Relaxed structures: P6322 SrTa4O11(10-12) on F-43m BeS(110)

1 cell of SrTa4O11(10-12) on 6 of BeS(110), with [1-210] along [1-1-2]; the film is strained by +2.7% and −4.6% in the plane and +1.2% along its normal. The learned potential PET-MAD placed the film on the substrate, for up to three pairs of terminations. DFT then relaxed up to 6 Å on each side of the interface, with the rest of the substrate held and the rest of the film rigid, and the same atoms of each slab alone.

The interface (66 Be, 110 O, 66 S, 10 Sr and 40 Ta atoms), relaxed in r2SCAN+rVV10:
292
Lattice="3.4399 4.8647 0 -13.7595 9.7294 0 0 0 51.84" pbc="T T F"
S -1.722 3.59 6.531
S 1.717 3.59 6.531
S -8.602 8.455 6.531
S -5.162 8.455 6.531
S -1.722 8.455 6.531
S -8.602 13.319 6.531
Be -3.442 4.526 7.022
Be -0.002 4.526 7.022
Be -10.322 9.39 7.022
Be -6.882 9.39 7.022
Be -3.442 9.39 7.022
Be -10.322 14.255 7.022
S 0.002 1.22 8.339
Be -1.718 2.434 8.281
Be 1.722 2.434 8.281
S -6.878 6.085 8.339
S -3.438 6.085 8.339
S 0.002 6.085 8.339
Be -8.598 7.299 8.281
Be -5.158 7.299 8.281
Be -1.718 7.299 8.281
S -10.318 10.949 8.339
S -6.878 10.949 8.339
Be -8.597 12.164 8.281
S -1.719 3.641 10.037
S 1.72 3.641 10.037
S -8.599 8.506 10.037
S -5.159 8.506 10.037
S -1.719 8.506 10.037
S -8.599 13.371 10.037
Be -3.439 4.861 10.067
Be 0.001 4.861 10.067
Be -10.319 9.726 10.067
Be -6.879 9.726 10.067
Be -3.439 9.726 10.067
Be -10.319 14.591 10.067
S 0 1.216 11.76
Be -1.72 2.432 11.76
Be 1.72 2.432 11.76
S -6.88 6.081 11.76
S -3.44 6.081 11.76
S 0 6.081 11.76
Be -8.6 7.297 11.76
Be -5.16 7.297 11.76
Be -1.72 7.297 11.76
S -10.32 10.946 11.76
S -6.88 10.946 11.76
Be -8.6 12.162 11.76
Be 0 0 13.48
S -5.16 3.649 13.48
S -1.72 3.648 13.48
S 1.72 3.649 13.48
Be -6.88 4.865 13.48
Be -3.44 4.865 13.48
Be 0 4.865 13.48
S -12.04 8.513 13.48
S -8.6 8.513 13.48
S -5.16 8.513 13.48
Be -10.32 9.729 13.48
Be -6.88 9.729 13.48
S 0 1.216 15.2
Be -1.72 2.432 15.2
Be 1.72 2.432 15.2
S -6.88 6.081 15.2
S -3.44 6.081 15.2
S 0 6.081 15.2
Be -8.6 7.297 15.2
Be -5.16 7.297 15.2
Be -1.72 7.297 15.2
S -10.32 10.946 15.2
S -6.88 10.946 15.2
Be -8.6 12.162 15.2
Be 0 0 16.92
S -5.16 3.648 16.92
S -1.72 3.648 16.92
S 1.72 3.649 16.92
Be -6.88 4.865 16.92
Be -3.44 4.865 16.92
Be 0 4.865 16.92
S -12.04 8.513 16.92
S -8.6 8.513 16.92
S -5.16 8.513 16.92
Be -10.32 9.729 16.92
Be -6.88 9.729 16.92
S 0 1.216 18.64
Be -1.72 2.432 18.64
Be 1.72 2.432 18.64
S -6.88 6.081 18.64
S -3.44 6.081 18.64
S 0 6.081 18.64
Be -8.6 7.297 18.64
Be -5.16 7.297 18.64
Be -1.72 7.297 18.64
S -10.32 10.946 18.64
S -6.88 10.946 18.64
Be -8.6 12.162 18.64
S -1.696 3.666 20.35
S 1.739 3.689 20.308
Be -3.443 4.841 20.307
Be 0.022 4.869 20.3
S -5.182 8.52 20.328
Be -13.713 9.721 20.345
Be -6.923 4.899 20.401
S -8.606 8.499 20.413
S -1.729 8.516 20.398
Be -10.32 9.717 20.4
Be -6.9 9.735 20.42
S -8.595 13.346 20.355
Be -5.259 7.175 21.912
Be -11.949 12.119 21.917
S -3.454 6.091 21.952
S 0.034 6.173 22.006
Be -8.674 12.057 22.041
S 0.035 1.292 22.057
Be -1.673 2.488 22.077
S -6.911 6.001 22.125
Be -1.741 7.294 22.119
S -10.365 10.878 22.118
Be -8.559 7.292 22.201
S -6.853 10.904 22.233
Be -0.028 4.728 23.356
S 1.768 3.809 23.568
Be -3.531 4.936 23.609
S -5.125 8.155 23.714
S -8.835 13.204 23.746
S -1.73 3.823 23.79
Be -13.504 10.023 23.882
Be -6.675 9.579 23.985
S -1.532 8.224 24.13
S -8.52 8.457 24.058
Be -10.455 8.832 24.486
Be -3.397 8.982 24.734
O -3.624 5.684 24.992
O 0.384 1.34 25.13
O -6.193 10.224 25.4
O -6.842 5.627 25.538
Ta 1.73 2.716 25.733
Ta -5.269 6.668 25.827
O -10.906 8.859 25.96
O -2.194 2.358 26.106
O -3.925 8.259 26.101
Sr -8.283 11.311 26.111
Ta -3.136 4.117 26.237
O 2.438 4.375 26.221
O -10.755 11.394 26.565
Ta -5.028 9.841 26.83
Ta -0.845 1.293 26.88
O 0.326 3.11 26.946
O -6.161 8.017 26.955
O -1.696 4.93 27.075
O -4.477 5.539 27.152
O -8.249 6.763 27.64
O -9.091 9.497 27.691
Ta -11.099 9.573 27.663
Sr -2.59 7.274 27.821
O -12.932 10.294 27.844
O -3.713 3.216 27.895
O 1.081 5.415 28.057
O -6.672 10.135 28.078
O -7.834 12.611 28.323
Ta -7.675 8.389 28.374
Ta -0.36 4.31 28.516
O -4.138 9.118 28.54
O -1.103 2.45 28.631
O -0.952 6.04 29.38
Ta -2.891 2.481 29.583
O -10.871 10.228 29.563
Ta -6.902 11.446 29.646
O -6.343 7.916 29.729
O -8.99 8.043 29.922
O -2.24 4.22 29.998
O 0.641 3.733 30.055
O -3.396 7.026 30.094
O -8.216 10.29 30.241
Sr 0.611 1.256 30.305
Ta -4.599 8.639 30.349
O -5.528 10.379 30.561
O 1.502 6.209 30.845
Ta -2.118 5.948 31.08
O -0.866 7.735 31.075
Ta -9.862 9.602 31.078
O -7.67 12.68 31.085
O -3.076 9.463 31.305
O -10.561 13.939 31.631
Ta 1.238 4.487 31.785
Sr -7.372 6.934 31.803
O -0.652 5.093 32.085
O -3.666 5.204 32.091
O -5.064 7.829 32.122
O -9.729 11.331 32.058
O -11.577 9.89 32.155
O 1.212 2.607 32.431
Ta -5.092 4.043 32.547
O -8.919 8.762 32.598
Ta -9.041 13.028 32.56
O -2.412 7.078 32.754
O -5.666 5.735 33.515
O 1.54 5.021 33.673
Ta -4.196 7.061 33.728
Ta -11.6 11.191 33.717
O -7.649 12.521 33.845
O -10.275 12.624 34.12
O -4.069 3.469 34.154
O -8.129 6.727 34.191
O -3.547 8.783 34.185
O -12.985 9.996 34.217
Sr -0.713 5.867 34.474
Ta -9.319 8.307 34.484
O -10.249 10.058 34.646
O -3.203 5.888 34.959
O 1.384 2.63 35.2
Ta 2.632 4.416 35.193
Ta -6.823 5.627 35.195
O -5.572 7.414 35.19
O -7.782 9.142 35.42
O -1.508 3.889 35.746
Ta -3.468 4.166 35.9
Sr -8.638 11.477 35.918
O -0.675 1.281 36.172
O -5.358 4.772 36.2
O -9.77 7.508 36.237
O -4.932 9.748 36.206
O 0.916 4.705 36.27
O -0.054 7.15 36.545
Ta 0.012 2.978 36.675
Ta -6.358 8.586 36.662
O -10.185 13.306 36.713
O -7.117 6.757 36.869
O -6.932 10.278 37.63
O -3.166 4.7 37.788
Ta 0.894 6.005 37.831
Ta -8.902 6.74 37.843
O 1.404 2.471 37.96
O -1.221 2.574 38.235
O -0.491 4.811 38.332
O -5.335 8.012 38.268
O -8.253 8.462 38.3
O -9.395 11.271 38.306
Sr -5.419 5.546 38.589
Ta -10.585 12.851 38.599
O 2.245 4.873 38.761
O -4.47 10.432 39.074
Ta -2.074 4.095 39.308
O 0.118 7.173 39.315
Ta -8.089 10.171 39.31
O -6.838 11.958 39.304
O -9.048 13.686 39.535
O -2.774 8.433 39.861
Sr 0.331 1.487 40.127
Ta -4.74 8.739 40.108
O -1.986 5.84 40.222
O -9.643 9.482 40.32
O -11.079 12.053 40.321
O -3.84 4.377 40.413
O -6.667 9.362 40.351
O -4.807 6.846 40.608
Ta -11.085 8.328 40.679
O -1.197 3.284 40.834
Ta -1.327 7.495 40.762
O -8.431 11.391 40.977
O -11.644 9.882 41.823
Ta -3.882 5.667 41.919
Ta -10.187 11.279 41.926
O -4.519 9.321 41.96
O 0.055 7.004 42.069
O -2.612 7.188 42.319
O -10.077 7.711 42.308
O -0.449 1.244 42.639
O -9.744 13.043 42.59
O -5.25 4.593 42.654
Sr -6.718 10.218 42.768
Ta -1.742 2.813 42.864
O -2.518 4.64 42.861
O -4.821 7.031 43.177
O -9.222 10.282 43.237
O -11.753 11.702 43.167
Ta -12.984 9.82 43.642
Ta -3.384 8.677 43.706
O -0.099 3.903 43.754
O -7.672 8.209 43.828
Ta -9.736 8.397 43.984
Sr -1.005 6.157 44.13
Ta -6.168 7.283 44.399
O -2.299 2.273 44.481
Ta 1.361 3.048 44.486
O -11.382 9.198 44.516
O 2.859 4.155 44.831
O -6.572 5.508 44.78
O -6.33 11.705 44.848
O -2.588 7.656 44.924
O -5.114 8.67 45.019
O 0.773 1.541 45.328

The strained slab of P6322 SrTa4O11(10-12) alone (110 O, 10 Sr and 40 Ta atoms), relaxed in r2SCAN+rVV10:
160
Lattice="3.4399 4.8647 0 -13.7595 9.7294 0 0 0 33.6" pbc="T T F"
O 0.526 1.797 6.689
O -4.054 4.979 6.775
O -6.167 10.224 7.013
O 2.283 4.637 7.196
O -1.981 2.683 7.468
Ta 1.835 2.816 7.479
O -4.164 7.941 7.467
O -11.56 8.774 7.515
O -6.836 5.498 7.621
Ta -5.195 6.371 7.788
Sr -8.148 11.239 7.825
Ta -2.993 4.142 8.079
O -10.67 11.415 8.213
Ta -0.757 1.321 8.335
Ta -5.103 9.677 8.342
O -6.25 7.895 8.646
O -1.55 5.137 8.69
O 0.653 3.079 8.847
O -9.179 9.288 9.046
Ta -11.104 9.463 9.115
O -4.274 5.657 9.198
O -13.103 10.238 9.317
O 1.154 5.449 9.441
O -8.415 6.657 9.4
Sr -2.576 7.465 9.431
O -3.703 3.156 9.524
O -6.791 10.054 9.667
O -7.823 12.568 9.913
Ta -7.707 8.278 9.984
O -1.164 2.583 10.106
Ta -0.267 4.389 10.115
O -4.158 9.054 10.142
O -0.859 6.059 11.018
O -10.918 10.165 11.123
Ta -6.869 11.432 11.209
Ta -2.858 2.55 11.257
O -6.346 7.886 11.35
O 0.689 3.772 11.637
O -2.245 4.278 11.629
O -8.994 8.064 11.553
O -3.343 7.063 11.7
O -8.245 10.345 11.812
Sr 0.663 1.259 11.862
Ta -4.614 8.661 11.945
O -5.523 10.377 12.175
O -1.929 1.38 12.444
Ta -2.109 5.984 12.679
O -0.858 7.77 12.674
O -11.102 7.851 12.684
Ta -9.854 9.637 12.677
O -6.508 4.634 12.904
O -10.553 13.975 13.23
Ta 1.246 4.522 13.384
Sr -7.364 6.969 13.402
O -0.644 5.129 13.684
O -3.658 5.24 13.69
O -5.056 7.865 13.721
O -9.721 11.366 13.657
O -11.569 9.925 13.754
O 1.221 2.642 14.03
Ta -5.084 4.078 14.146
O -8.911 8.798 14.197
Ta -9.033 13.064 14.159
O -2.403 7.113 14.353
O -5.658 5.77 15.114
O 1.548 5.057 15.273
Ta -4.188 7.096 15.328
Ta -11.591 11.226 15.316
O -7.641 12.557 15.444
O -10.266 12.66 15.719
O -4.061 3.504 15.753
O -8.121 6.763 15.79
O -3.539 8.818 15.784
O -12.977 10.032 15.816
Sr -0.705 5.903 16.073
Ta -9.311 8.342 16.084
O -10.24 10.094 16.245
O -3.195 5.923 16.558
O 1.392 2.665 16.799
Ta 2.64 4.452 16.792
Ta -6.815 5.663 16.794
O -5.564 7.449 16.788
O -7.774 9.178 17.019
O -1.499 3.924 17.345
Ta -3.46 4.201 17.499
Sr -8.63 11.513 17.517
O -0.667 1.316 17.771
O -5.35 4.808 17.799
O -9.762 7.544 17.836
O -4.924 9.783 17.805
O 0.924 4.74 17.869
O -0.045 7.186 18.145
Ta 0.02 3.014 18.274
Ta -6.35 8.622 18.261
O -10.177 13.341 18.312
O -7.109 6.793 18.468
O -6.924 10.314 19.229
O -3.158 4.736 19.387
Ta 0.902 6.041 19.43
Ta -8.894 6.775 19.442
O 1.412 2.506 19.559
O -1.213 2.61 19.834
O -0.483 4.846 19.931
O -5.327 8.048 19.867
O -8.245 8.497 19.899
O -9.387 11.306 19.905
Sr -5.41 5.582 20.188
Ta -10.577 12.886 20.198
O 2.253 4.908 20.36
O -7.901 5.602 20.673
O -3.314 2.344 20.914
Ta -2.066 4.13 20.907
Ta -8.081 10.207 20.909
O -6.83 11.993 20.903
O -12.48 8.857 21.134
O -2.766 8.468 21.46
Sr 0.339 1.522 21.726
Ta -4.732 8.774 21.707
O -1.978 5.876 21.821
O -6.659 9.398 21.95
O -9.635 9.518 21.919
O -11.07 12.089 21.92
O -3.831 4.412 22.012
O -4.799 6.881 22.207
Ta -11.077 8.364 22.278
O -1.189 3.32 22.433
Ta -1.319 7.53 22.361
O -8.423 11.427 22.576
O -11.636 9.917 23.422
Ta -3.874 5.702 23.518
Ta -10.178 11.314 23.525
O -4.511 9.357 23.559
O 0.064 7.039 23.668
O -2.604 7.224 23.918
O -10.069 7.746 23.907
O -0.441 1.279 24.239
O -9.736 13.079 24.189
O -5.242 4.629 24.253
Sr -6.709 10.253 24.367
Ta -1.734 2.849 24.463
O -2.51 4.675 24.461
O -4.813 7.066 24.776
O -9.214 10.317 24.837
O -11.745 11.737 24.766
Ta -12.976 9.856 25.241
Ta -3.376 8.713 25.306
O -0.091 3.938 25.353
O -7.664 8.244 25.427
Ta -9.728 8.433 25.583
Sr -0.997 6.193 25.729
Ta -6.16 7.318 25.998
O -2.29 2.308 26.08
Ta 1.369 3.084 26.085
O -11.374 9.233 26.115
O 2.867 4.19 26.43
O -6.563 5.543 26.379
O -6.322 11.741 26.447
O -2.58 7.691 26.523
O -5.106 8.706 26.618
O 0.781 1.577 26.927

The interface (66 Be, 110 O, 66 S, 10 Sr and 40 Ta atoms), relaxed in r2SCAN+rVV10:
292
Lattice="3.4399 4.8647 0 -13.7595 9.7294 0 0 0 53.76" pbc="T T F"
S -1.722 3.59 6.809
S 1.717 3.59 6.809
S -8.602 8.455 6.809
S -5.162 8.455 6.809
S -1.722 8.455 6.809
S -8.602 13.319 6.809
Be -3.442 4.526 7.3
Be -0.002 4.526 7.3
Be -10.322 9.39 7.3
Be -6.882 9.39 7.3
Be -3.442 9.39 7.3
Be -10.322 14.255 7.3
S 0.002 1.22 8.617
Be -1.718 2.434 8.559
Be 1.722 2.434 8.559
S -6.878 6.085 8.617
S -3.438 6.085 8.617
S 0.002 6.085 8.617
Be -8.598 7.299 8.559
Be -5.158 7.299 8.559
Be -1.718 7.299 8.559
S -10.318 10.949 8.617
S -6.878 10.949 8.617
Be -8.597 12.164 8.559
S -1.719 3.641 10.315
S 1.72 3.641 10.315
Be -3.439 4.861 10.345
Be 0.001 4.861 10.345
S -8.599 8.506 10.315
S -5.159 8.506 10.315
S -1.719 8.506 10.315
Be -10.319 9.726 10.345
Be -6.879 9.726 10.345
Be -3.439 9.726 10.345
S -8.599 13.371 10.315
Be -10.319 14.591 10.345
S 0 1.216 12.038
Be -1.72 2.432 12.038
Be 1.72 2.432 12.038
S -6.88 6.081 12.038
S -3.44 6.081 12.038
S 0 6.081 12.038
Be -8.6 7.297 12.038
Be -5.16 7.297 12.038
Be -1.72 7.297 12.038
S -10.32 10.946 12.038
S -6.88 10.946 12.038
Be -8.6 12.162 12.038
Be 0 0 13.758
S -5.16 3.649 13.758
S -1.72 3.648 13.758
S 1.72 3.649 13.758
Be -6.88 4.865 13.758
Be -3.44 4.865 13.758
Be 0 4.865 13.758
S -12.04 8.513 13.758
S -8.6 8.513 13.758
S -5.16 8.513 13.758
Be -10.32 9.729 13.758
Be -6.88 9.729 13.758
S 0 1.216 15.478
Be -1.72 2.432 15.478
Be 1.72 2.432 15.478
S -6.88 6.081 15.478
S -3.44 6.081 15.478
S 0 6.081 15.478
Be -8.6 7.297 15.478
Be -5.16 7.297 15.478
Be -1.72 7.297 15.478
S -10.32 10.946 15.478
S -6.88 10.946 15.478
Be -8.6 12.162 15.478
Be 0 0 17.198
S -5.16 3.648 17.198
S -1.72 3.648 17.198
S 1.72 3.649 17.198
Be -6.88 4.865 17.198
Be -3.44 4.865 17.198
Be 0 4.865 17.198
S -12.04 8.513 17.198
S -8.6 8.513 17.198
S -5.16 8.513 17.198
Be -10.32 9.729 17.198
Be -6.88 9.729 17.198
S 0 1.216 18.918
Be -1.72 2.432 18.918
Be 1.72 2.432 18.918
S -6.88 6.081 18.918
S -3.44 6.081 18.918
S 0 6.081 18.918
Be -8.6 7.297 18.918
Be -5.16 7.297 18.918
Be -1.72 7.297 18.918
S -10.32 10.946 18.918
S -6.88 10.946 18.918
Be -8.6 12.162 18.918
S -5.162 3.664 20.583
Be -3.456 4.859 20.59
Be 0.011 4.871 20.627
S -8.605 8.502 20.626
S -5.16 8.519 20.649
Be -13.749 9.724 20.607
Be -10.319 9.705 20.641
Be -6.871 9.704 20.595
S -8.614 13.359 20.64
S -1.7 3.635 20.703
S 1.732 3.649 20.658
Be -6.885 4.904 20.709
S -3.442 6.11 22.196
Be -1.774 7.354 22.309
S -6.882 10.94 22.316
Be -8.632 12.04 22.288
S 0.047 1.243 22.369
S 0.014 6.113 22.354
Be -8.575 7.306 22.388
Be -5.186 7.327 22.43
S -10.362 10.88 22.397
Be -11.979 12.171 22.401
Be -1.691 2.42 22.466
S -6.882 6.083 22.481
Be -6.918 9.352 23.594
Be 0.047 4.614 23.687
Be -10.296 14.319 23.679
Be -3.661 4.952 23.88
S -1.685 8.445 23.976
S -8.631 13.188 24.047
S -8.648 8.491 24.099
S 1.769 3.693 24.192
S -5.225 8.531 24.205
Be -10.352 9.739 24.285
S -1.599 3.634 24.356
Be -3.374 9.603 24.387
O -3.632 6.044 24.936
O -10.607 10.761 25.494
O -6.771 5.209 25.938
Ta -9.456 12.092 26.242
O 0.434 1.967 26.426
Ta -3.159 6.314 26.626
O -9.46 8.344 26.741
O -12.32 8.999 26.657
Sr -5.696 10.838 26.678
O -1.822 7.741 26.784
Ta -0.558 3.539 26.874
O -1.599 5.148 26.971
O -8.297 10.99 27.104
O -4.203 5.047 27.501
O -4.157 7.754 27.512
Ta -12.078 10.632 27.503
O -10.868 12.424 27.517
Ta -6.088 4.512 27.562
O 0.846 4.485 27.645
O -6.832 8.984 28.08
Ta -8.775 9.107 28.201
O -1.301 2.763 28.407
Sr -0.254 6.906 28.378
O -10.581 10.009 28.529
O -6.091 6.344 28.617
O -13.606 9.899 28.602
O -4.4 9.732 28.658
O -8.845 7.316 28.978
Ta 2.169 3.914 29.062
Ta -5.412 8.038 29.101
O 1.263 2.13 29.184
O -1.875 8.509 29.233
O 1.485 5.584 29.98
Ta -7.92 6.169 30.218
O -8.55 9.725 30.207
Ta -0.485 2.059 30.264
O -4.024 7.491 30.377
O -10.693 13.042 30.648
O 0.057 3.795 30.667
O -0.996 6.558 30.714
O -6.637 7.626 30.669
O -5.86 9.831 30.731
Ta -2.278 8.209 31.027
Sr -10.731 10.544 30.963
O -6.603 5.058 31.231
O 0.428 0.904 31.477
O -1.94 2.43 31.707
Ta 0.248 5.508 31.713
O -8.744 7.375 31.718
Ta -7.496 9.162 31.711
O -4.15 4.159 31.938
O -11.635 8.634 32.264
Sr -5.006 6.494 32.436
Ta -10.156 13.776 32.418
O 1.714 4.653 32.718
O -1.3 4.764 32.724
O -7.363 10.891 32.69
O -2.698 7.389 32.755
O -9.211 9.45 32.788
O -10.181 11.896 33.063
Ta -2.727 3.603 33.18
Ta -10.116 7.724 33.193
O -6.553 8.322 33.231
O -0.046 6.638 33.387
O -3.301 5.295 34.148
O -13.293 9.446 34.306
Ta -9.234 10.751 34.349
Ta -1.831 6.621 34.361
O -8.723 7.216 34.478
O -1.704 3.029 34.786
O -4.621 3.478 34.817
O -5.763 6.287 34.823
O -7.909 12.184 34.753
O -10.619 9.556 34.85
Sr 1.653 5.427 35.107
Ta -6.953 7.867 35.117
O -7.883 9.618 35.279
O -0.838 5.448 35.592
Ta -4.458 5.187 35.828
O -3.207 6.974 35.822
Ta -12.202 8.841 35.826
O -10.01 11.919 35.833
O -5.416 8.702 36.053
O 0.858 3.449 36.379
Ta -1.102 3.726 36.533
Sr -6.272 11.037 36.55
O -2.992 4.332 36.833
O -6.006 4.443 36.839
O -12.069 10.57 36.805
O -7.404 7.068 36.869
O -10.477 13.994 36.903
O -1.128 1.846 37.178
O -11.259 8.001 37.346
Ta -3.992 8.146 37.294
Ta -11.382 12.268 37.308
O -4.752 6.317 37.502
O -4.567 9.838 38.263
O -0.8 4.261 38.421
Ta -0.18 0.701 38.464
Ta -6.537 6.3 38.476
O -9.989 11.76 38.593
O 1.145 2.134 38.868
O -2.97 7.572 38.901
O -5.887 8.022 38.932
O -7.029 10.831 38.938
O 1.875 4.37 38.965
Sr -3.053 5.106 39.222
Ta -8.219 12.411 39.232
O -12.589 9.297 39.393
O -5.544 5.127 39.707
O -0.956 1.869 39.948
Ta 0.292 3.655 39.941
O -7.912 6.653 39.937
Ta -5.724 9.731 39.943
O -10.122 8.381 40.168
O -3.848 3.128 40.494
Ta -2.322 8.233 40.66
Sr -11.146 10.8 40.749
O 0.446 5.412 40.817
O -7.315 9.072 40.949
O -4.345 8.932 40.957
O -8.759 11.622 40.992
O -1.427 3.911 41.08
O -2.494 6.355 41.271
Ta -8.709 7.884 41.337
Ta -2.424 2.204 41.466
O 1.165 2.819 41.504
O -6.056 10.961 41.642
O -2.21 8.745 42.431
Ta -7.844 10.949 42.502
O -9.168 9.418 42.599
Ta -1.658 5.226 42.652
O -1.044 1.657 42.753
O -0.298 6.692 42.969
O -7.6 7.292 43.039
O -2.991 4.024 43.101
O -10.776 7.764 43.213
Sr -4.104 9.752 43.316
O -11.783 10.506 43.306
Ta 0.532 2.428 43.524
O -0.221 4.173 43.6
O -9.346 11.31 43.835
O -6.693 9.95 43.909
Ta -4.693 3.331 44.242
O -2.32 6.286 44.208
Ta -10.606 9.458 44.312
O 2.259 3.514 44.454
O -4.842 5.261 44.489
Ta -7.294 8.33 44.558
Sr 1.173 5.872 44.898
O -3.161 8.417 45.02
O 0.066 1.757 45.125
Ta -10.041 12.398 45.139
O -8.967 8.677 45.298
Ta -3.929 6.664 45.4
O -5.89 7.619 45.473
O -11.945 8.589 45.469
O -3.647 2.793 45.586
O -10.59 10.832 45.946
O -3.463 6.162 46.98

The strained slab of P6322 SrTa4O11(10-12) alone (110 O, 10 Sr and 40 Ta atoms), relaxed in r2SCAN+rVV10:
160
Lattice="3.4399 4.8647 0 -13.7595 9.7294 0 0 0 35.84" pbc="T T F"
O -3.843 6.432 6.76
O -10.862 10.999 7.835
O -6.999 5.159 8.182
O -1.687 4.637 8.293
Ta -3.218 6.154 8.341
O -12.53 8.97 8.307
O 0.35 2.078 8.458
Ta -9.546 12.025 8.62
O -1.831 7.473 8.728
O -9.228 8.284 8.654
Sr -5.712 10.72 8.895
Ta -0.542 3.534 9.194
O -4.263 4.843 9.232
O -8.289 10.916 9.348
Ta -12.132 10.518 9.426
Ta -6.135 4.338 9.513
O -4.117 7.558 9.544
O 0.77 4.66 9.852
O -10.723 12.303 9.995
O -6.823 8.802 10.165
Ta -8.725 8.953 10.248
Sr -0.27 7.024 10.437
O 0.059 0.092 10.526
O -10.776 9.735 10.464
O -1.435 2.934 10.722
O -6.033 6.151 10.677
O -4.415 9.589 10.806
O -8.897 7.205 11.035
O 1.096 2.158 11.123
Ta -5.335 7.809 11.11
Ta 2.106 3.909 11.236
O -1.844 8.508 11.316
O 1.517 5.602 12.116
O -8.562 9.689 12.247
Ta -7.918 6.087 12.326
Ta -0.504 2.087 12.409
O -3.98 7.388 12.462
O -6.64 7.603 12.697
O 0.164 3.786 12.799
O -0.975 6.538 12.786
O -10.725 13.013 12.764
O -5.878 9.876 12.934
Sr -10.707 10.497 12.999
Ta -2.262 8.19 13.094
O -6.608 5.02 13.348
O 0.437 0.907 13.571
O -1.932 2.433 13.801
Ta 0.257 5.511 13.806
O -8.736 7.378 13.811
Ta -7.488 9.164 13.805
O -4.142 4.161 14.031
O -11.627 8.637 14.358
Sr -4.998 6.496 14.529
Ta -10.148 13.779 14.512
O 1.722 4.656 14.811
O -1.292 4.767 14.817
O -2.69 7.392 14.848
O -7.354 10.893 14.784
O -9.203 9.453 14.881
O -10.173 11.899 15.157
Ta -2.718 3.605 15.273
Ta -10.107 7.726 15.286
O -6.545 8.325 15.325
O -0.037 6.64 15.48
O -3.292 5.297 16.241
O -13.285 9.448 16.4
Ta -9.225 10.753 16.443
Ta -1.822 6.623 16.455
O -8.715 7.219 16.572
O -7.9 12.187 16.846
O -1.695 3.031 16.88
O -4.613 3.48 16.911
O -5.754 6.29 16.917
O -10.611 9.559 16.944
Sr 1.662 5.43 17.201
Ta -6.945 7.87 17.211
O -7.874 9.621 17.372
O -0.829 5.45 17.686
Ta -4.449 5.19 17.921
O -3.198 6.976 17.916
Ta -12.194 8.843 17.919
O -10.002 11.921 17.926
O -5.408 8.705 18.146
O 0.867 3.451 18.473
Ta -1.094 3.728 18.626
Sr -6.264 11.04 18.644
O -2.984 4.335 18.926
O -5.998 4.446 18.932
O -12.06 10.572 18.899
O -7.396 7.071 18.963
O -10.469 13.996 18.996
O -1.119 1.848 19.272
O -11.251 8.004 19.439
Ta -3.984 8.149 19.388
Ta -11.373 12.27 19.401
O -4.743 6.319 19.595
O -4.558 9.841 20.356
O -0.791 4.263 20.515
Ta -0.172 0.703 20.558
Ta -6.528 6.302 20.57
O -9.981 11.763 20.686
O 1.153 2.136 20.961
O -2.961 7.575 20.995
O -5.879 8.024 21.026
O -7.02 10.833 21.032
O 1.883 4.373 21.058
Sr -3.044 5.109 21.315
Ta -8.211 12.413 21.326
O -12.58 9.3 21.487
O -5.535 5.129 21.8
O -0.948 1.871 22.041
Ta 0.3 3.658 22.034
O -7.904 6.655 22.03
Ta -5.715 9.734 22.036
O -10.114 8.384 22.261
O -3.839 3.13 22.587
Ta -2.314 8.235 22.753
Sr -11.138 10.803 22.843
O 0.455 5.415 22.911
O -4.337 8.934 23.05
O -7.307 9.074 23.042
O -8.751 11.624 23.086
O -1.419 3.914 23.174
O -2.485 6.358 23.365
Ta -8.701 7.886 23.43
Ta -2.416 2.207 23.559
O 1.174 2.821 23.598
O -6.048 10.963 23.735
O -2.201 8.748 24.524
Ta -7.836 10.951 24.595
Ta -1.65 5.228 24.746
O -9.159 9.421 24.692
O -1.036 1.66 24.846
O -0.29 6.694 25.063
O -7.592 7.294 25.132
O -2.983 4.026 25.195
O -10.768 7.767 25.306
Sr -4.096 9.755 25.41
O -11.775 10.509 25.399
Ta 0.541 2.431 25.617
O -0.213 4.176 25.693
O -9.338 11.312 25.928
O -6.684 9.952 26.003
Ta -4.685 3.333 26.336
O -2.311 6.288 26.302
Ta -10.598 9.461 26.406
O 2.267 3.517 26.548
O -4.834 5.264 26.582
Ta -7.285 8.332 26.652
Sr 1.182 5.875 26.992
O -3.153 8.419 27.114
O 0.075 1.76 27.218
Ta -10.033 12.401 27.233
O -8.959 8.679 27.392
Ta -3.921 6.666 27.493
O -5.881 7.621 27.566
O -11.937 8.591 27.563
O -3.639 2.796 27.68
O -10.581 10.834 28.04
O -3.454 6.164 29.073
